Relaxed structures from a DFT study of atomic Cl on the Ir(100) surface; 1.7 Cl atoms/nm²

They can include metastable forms, forms that only their symmetry keeps from distorting, and reference structures, such as a clean host or a free molecule. Many lattices were held, and may come from another functional. Learned potentials proposed many of the starting structures, and made any amorphous part.

A slab (1 Cl and 48 Ir atoms), relaxed in rev-vdW-DF2 with the first 16 atoms held:
49
Lattice="7.7231 0 0 0 7.7231 0 0 0 23.2" pbc="T T F"
Ir 1.931 0 5.5
Ir 5.792 0 5.5
Ir 0 1.931 5.5
Ir 3.862 1.931 5.5
Ir 1.931 3.862 5.5
Ir 5.792 3.862 5.5
Ir 0 5.792 5.5
Ir 3.862 5.792 5.5
Ir 0 0 7.431
Ir 3.862 0 7.431
Ir 1.931 1.931 7.431
Ir 5.792 1.931 7.431
Ir 0 3.862 7.431
Ir 3.862 3.862 7.431
Ir 1.931 5.792 7.431
Ir 5.792 5.792 7.431
Ir 1.933 -0.001 9.353
Ir 5.792 -0.001 9.352
Ir 0.001 1.931 9.352
Ir 3.859 1.931 9.353
Ir 1.932 3.862 9.354
Ir 5.792 3.864 9.353
Ir 0 5.79 9.353
Ir 3.862 5.792 9.354
Ir 0 0 11.292
Ir 3.867 0.003 11.288
Ir 1.926 1.929 11.287
Ir 5.792 1.932 11.292
Ir 3.863 3.86 11.29
Ir 7.721 3.857 11.287
Ir 1.929 5.795 11.289
Ir 5.795 5.798 11.288
Ir 1.916 0.01 13.232
Ir 5.793 0.002 13.246
Ir -0.001 1.931 13.242
Ir 3.875 1.922 13.233
Ir 5.802 3.848 13.233
Ir 1.929 3.861 13.215
Ir 3.864 5.795 13.216
Ir 7.714 5.807 13.233
Ir 1.951 1.948 15.052
Ir 5.742 1.983 15.118
Ir 0.017 3.882 15.051
Ir 3.845 3.879 15.051
Ir 1.948 5.778 15.051
Ir 5.777 5.773 15.052
Ir 0.052 7.675 15.116
Ir 3.842 7.708 15.052
Cl 6.762 0.968 17.028

A slab (1 Cl and 48 Ir atoms), relaxed in rev-vdW-DF2 with the first 16 atoms held:
49
Lattice="7.7231 0 0 0 7.7231 0 0 0 23.2" pbc="T T F"
Ir 1.931 0 5.5
Ir 5.792 0 5.5
Ir 0 1.931 5.5
Ir 3.862 1.931 5.5
Ir 1.931 3.862 5.5
Ir 5.792 3.862 5.5
Ir 0 5.792 5.5
Ir 3.862 5.792 5.5
Ir 0 0 7.431
Ir 3.862 0 7.431
Ir 1.931 1.931 7.431
Ir 5.792 1.931 7.431
Ir 0 3.862 7.431
Ir 3.862 3.862 7.431
Ir 1.931 5.792 7.431
Ir 5.792 5.792 7.431
Ir 5.792 0 9.345
Ir 5.792 3.872 9.344
Ir 1.931 7.714 9.348
Ir 3.868 1.932 9.354
Ir 7.717 1.932 9.354
Ir 1.931 3.867 9.372
Ir 0.004 5.792 9.364
Ir 3.858 5.792 9.364
Ir 1.931 1.924 11.238
Ir 5.792 1.944 11.265
Ir 3.872 3.872 11.299
Ir 7.713 3.872 11.299
Ir 1.931 5.748 11.326
Ir 5.792 5.795 11.315
Ir 0.002 7.699 11.275
Ir 3.859 7.699 11.275
Ir 5.792 0.048 13.182
Ir 3.863 1.903 13.154
Ir 7.722 1.903 13.154
Ir 5.793 3.854 13.198
Ir 1.931 7.667 13.162
Ir 0.001 5.801 13.264
Ir 3.861 5.801 13.264
Cl 1.931 3.118 13.786
Ir 0.132 0.14 15.116
Ir 3.731 0.14 15.116
Ir 5.793 1.968 15.054
Ir 1.931 5.874 15.172
Ir 4.373 4.264 15.36
Ir 7.213 4.264 15.36
Ir 5.793 6.457 15.4
Ir 1.931 3.447 15.984
Ir 1.931 1.074 16.435

A slab (1 Cl and 48 Ir atoms), relaxed in rev-vdW-DF2 with the first 16 atoms held:
49
Lattice="7.7231 0 0 0 7.7231 0 0 0 23.2" pbc="T T F"
Ir 1.931 0 5.5
Ir 5.792 0 5.5
Ir 0 1.931 5.5
Ir 3.862 1.931 5.5
Ir 1.931 3.862 5.5
Ir 5.792 3.862 5.5
Ir 0 5.792 5.5
Ir 3.862 5.792 5.5
Ir 0 0 7.431
Ir 3.862 0 7.431
Ir 1.931 1.931 7.431
Ir 5.792 1.931 7.431
Ir 0 3.862 7.431
Ir 3.862 3.862 7.431
Ir 1.931 5.792 7.431
Ir 5.792 5.792 7.431
Ir 0.008 1.935 9.347
Ir 1.928 3.869 9.348
Ir 5.804 3.862 9.348
Ir 5.799 0.002 9.355
Ir 3.87 1.932 9.372
Ir 0 5.793 9.357
Ir 3.863 5.794 9.354
Ir 1.928 7.711 9.351
Ir 1.885 1.879 11.25
Ir 3.908 3.914 11.247
Ir 5.836 1.914 11.28
Ir 7.717 3.861 11.296
Ir 1.927 5.794 11.3
Ir 5.803 5.809 11.313
Ir 3.878 7.684 11.304
Ir 7.712 7.707 11.294
Cl 3.526 2.241 12.943
Ir 7.717 1.893 13.179
Ir 3.867 5.746 13.223
Ir 5.718 0.024 13.309
Ir 1.839 3.909 13.298
Ir 5.864 3.892 13.253
Ir 7.722 5.83 13.254
Ir 1.944 7.654 13.292
Ir 3.798 1.062 15.115
Ir 1.986 5.778 15.136
Ir 5.718 5.806 15.121
Ir 7.711 7.697 15.098
Ir 6.097 2.068 15.207
Ir 3.881 3.784 15.176
Ir 7.683 4.136 15.217
Ir 1.479 2.056 15.336
Ir 3.844 6.77 16.359

A slab (1 Cl and 48 Ir atoms), relaxed in rev-vdW-DF2 with the first 16 atoms held:
49
Lattice="7.7231 0 0 0 7.7231 0 0 0 23.2" pbc="T T F"
Ir 1.931 0 5.5
Ir 5.792 0 5.5
Ir 0 1.931 5.5
Ir 3.862 1.931 5.5
Ir 1.931 3.862 5.5
Ir 5.792 3.862 5.5
Ir 0 5.792 5.5
Ir 3.862 5.792 5.5
Ir 0 0 7.431
Ir 3.862 0 7.431
Ir 1.931 1.931 7.431
Ir 5.792 1.931 7.431
Ir 0 3.862 7.431
Ir 3.862 3.862 7.431
Ir 1.931 5.792 7.431
Ir 5.792 5.792 7.431
Ir 1.934 3.866 9.348
Ir 3.86 5.792 9.347
Ir 1.934 7.719 9.348
Ir 0.003 1.931 9.358
Ir 3.853 1.931 9.36
Ir 5.789 3.874 9.36
Ir 0.004 5.792 9.352
Ir 5.789 7.711 9.359
Ir 7.721 0.014 11.28
Ir 1.932 1.931 11.282
Ir 5.794 1.931 11.304
Ir 7.721 3.847 11.28
Ir 3.869 3.866 11.294
Ir 1.931 5.792 11.291
Ir 5.795 5.793 11.287
Ir 3.868 7.719 11.294
Ir 1.941 0.002 13.204
Ir 5.787 0.02 13.248
Ir 3.878 1.931 13.214
Ir 7.714 1.931 13.195
Ir 5.788 3.843 13.249
Ir 1.942 3.86 13.204
Ir 7.716 5.793 13.195
Ir 3.865 5.793 13.269
Ir 1.884 5.793 15.036
Ir 5.807 5.793 15.044
Ir 3.842 0.02 15.066
Ir 1.888 1.931 15.081
Ir 3.842 3.842 15.066
Ir 0.012 3.885 15.057
Ir 0.011 7.7 15.057
Ir 7.091 1.931 16.334
Cl 4.773 1.932 16.649
